Relaxed crystal structures

CaCO3 (P321), relaxed in r2SCAN:
{"group": "P321", "cell": {"a": 4.978, "c": 8.618}, "sites": [["Ca", "1a", 0, 0, 0], ["Ca", "2d", "1/3", "2/3", 0.3347], ["C", "1b", 0, 0, 0.5], ["C", "2d", "1/3", "2/3", 0.8296], ["O", "3f", 0.7417, 0, 0.5], ["O", "6g", 0.077, 0.4063, 0.8297]]}

CaMg(CO3)2 (R-3c), relaxed in r2SCAN:
{"group": "R-3c", "cell": {"a": 4.787, "c": 32.38}, "sites": [["Ca", "6a", 0, 0, 0.25], ["Mg", "6b", 0, 0, 0], ["C", "12c", 0, 0, 0.1292], ["O", "36f", 0.2502, -0.0331, 0.1286]]}

CaCu(CO3)2 (P-1), relaxed in r2SCAN:
{"group": "P-1", "cell": {"a": 4.924, "b": 4.992, "c": 5.843, "alpha": 110.5, "beta": 87.42, "gamma": 124.77}, "sites": [["Cu", "1a", 0, 0, 0], ["Ca", "1f", 0.5, 0, 0.5], ["C", "2i", 0.7152, 0.4942, 0.23], ["O", "2i", 0.9681, 0.4941, 0.2552], ["O", "2i", 0.7393, 0.7614, 0.2179], ["O", "2i", 0.4197, 0.2253, 0.2295]]}

CaBe(CO3)2 (C2), relaxed in r2SCAN:
{"group": "C2", "cell": {"a": 6.393, "b": 6.062, "c": 6.725, "beta": 103.87}, "sites": [["Be", "2a", 0, 0, 0], ["Ca", "2b", 0, 0.2166, 0.5], ["C", "4c", 0.2314, 0.317, 0.2029], ["O", "4c", 0.2532, 0.4427, 0.3597], ["O", "4c", 0.1036, 0.1479, 0.1987], ["O", "4c", 0.8212, 0.8418, 0.0568]]}

CaBe(CO3)2 (P-4), relaxed in r2SCAN:
{"group": "P-4", "cell": {"a": 4.677, "c": 6.36}, "sites": [["Be", "1a", 0, 0, 0], ["Ca", "1b", 0, 0, 0.5], ["C", "2g", 0, 0.5, 0.2534], ["O", "2g", 0, 0.5, 0.4543], ["O", "4h", 0.0532, 0.2649, 0.1578]]}

CaBe(CO3)2 (I-42d), relaxed in r2SCAN:
{"group": "I-42d", "cell": {"a": 8.064, "c": 6.245}, "sites": [["Be", "4a", 0, 0, 0], ["Ca", "4b", 0, 0, 0.5], ["C", "8d", 0.1844, 0.25, 0.125], ["O", "8d", 0.3396, 0.25, 0.125], ["O", "16e", 0.102, 0.1155, 0.1661]]}

CaZn(CO3)2 (I-42d), relaxed in r2SCAN:
{"group": "I-42d", "cell": {"a": 8.24, "c": 6.696}, "sites": [["Zn", "4a", 0, 0, 0], ["Ca", "4b", 0, 0, 0.5], ["C", "8d", 0.1972, 0.25, 0.125], ["O", "8d", 0.3492, 0.25, 0.125], ["O", "16e", 0.1156, 0.1272, 0.1954]]}

CaBe(CO3)2 (I-42d), relaxed in r2SCAN:
{"group": "I-42d", "cell": {"a": 5.199, "c": 16.101}, "sites": [["Be", "4a", 0, 0, 0], ["Ca", "4b", 0, 0, 0.5], ["C", "8d", 0.2174, 0.25, 0.125], ["O", "8d", 0.4605, 0.25, 0.125], ["O", "16e", 0.0942, 0.2452, 0.0553]]}
